Relaxed crystal structures

Mo2CoBe3 (P63/mmc), relaxed in r2SCAN:
{"group": "P6_3/mmc", "cell": {"a": 4.512, "c": 7.307}, "sites": [["Mo", "4f", "1/3", "2/3", 0.0686], ["Co", "2a", 0, 0, 0], ["Be", "6h", 0.8317, 0.6634, 0.25]]}

Mo2Mn3Si (P63/mmc), relaxed in r2SCAN:
{"group": "P6_3/mmc", "cell": {"a": 4.789, "c": 7.829}, "sites": [["Mo", "4f", "1/3", "2/3", 0.0682], ["Si", "2a", 0, 0, 0], ["Mn", "6h", 0.8281, 0.6562, 0.25]]}

Mo2Co3Si (P63/mmc), relaxed in r2SCAN:
{"group": "P6_3/mmc", "cell": {"a": 4.728, "c": 7.377}, "sites": [["Mo", "4f", "1/3", "2/3", 0.0657], ["Si", "2a", 0, 0, 0], ["Co", "6h", 0.829, 0.658, 0.25]]}

Mo2MnBe3 (P63/mmc), relaxed in r2SCAN:
{"group": "P6_3/mmc", "cell": {"a": 4.604, "c": 7.376}, "sites": [["Mo", "4f", "1/3", "2/3", 0.0656], ["Mn", "2a", 0, 0, 0], ["Be", "6h", 0.8248, 0.6496, 0.25]]}

Mo2FeBe3 (P63/mmc), relaxed in r2SCAN:
{"group": "P6_3/mmc", "cell": {"a": 4.507, "c": 7.484}, "sites": [["Mo", "4f", "1/3", "2/3", 0.0688], ["Fe", "2a", 0, 0, 0], ["Be", "6h", 0.8302, 0.6604, 0.25]]}

Mo2Fe3As (P63/mmc), relaxed in r2SCAN:
{"group": "P6_3/mmc", "cell": {"a": 4.801, "c": 7.916}, "sites": [["Mo", "4f", "1/3", "2/3", 0.0616], ["As", "2a", 0, 0, 0], ["Fe", "6h", 0.8289, 0.6578, 0.25]]}

Mo2Cr3Si (P63/mmc), relaxed in r2SCAN:
{"group": "P6_3/mmc", "cell": {"a": 4.717, "c": 7.989}, "sites": [["Mo", "4f", "1/3", "2/3", 0.0634], ["Si", "2a", 0, 0, 0], ["Cr", "6h", 0.827, 0.654, 0.25]]}

Mo2Mn3Al (P63/mmc), relaxed in r2SCAN:
{"group": "P6_3/mmc", "cell": {"a": 4.858, "c": 8.1}, "sites": [["Mo", "4f", "1/3", "2/3", 0.0644], ["Al", "2a", 0, 0, 0], ["Mn", "6h", 0.828, 0.656, 0.25]]}
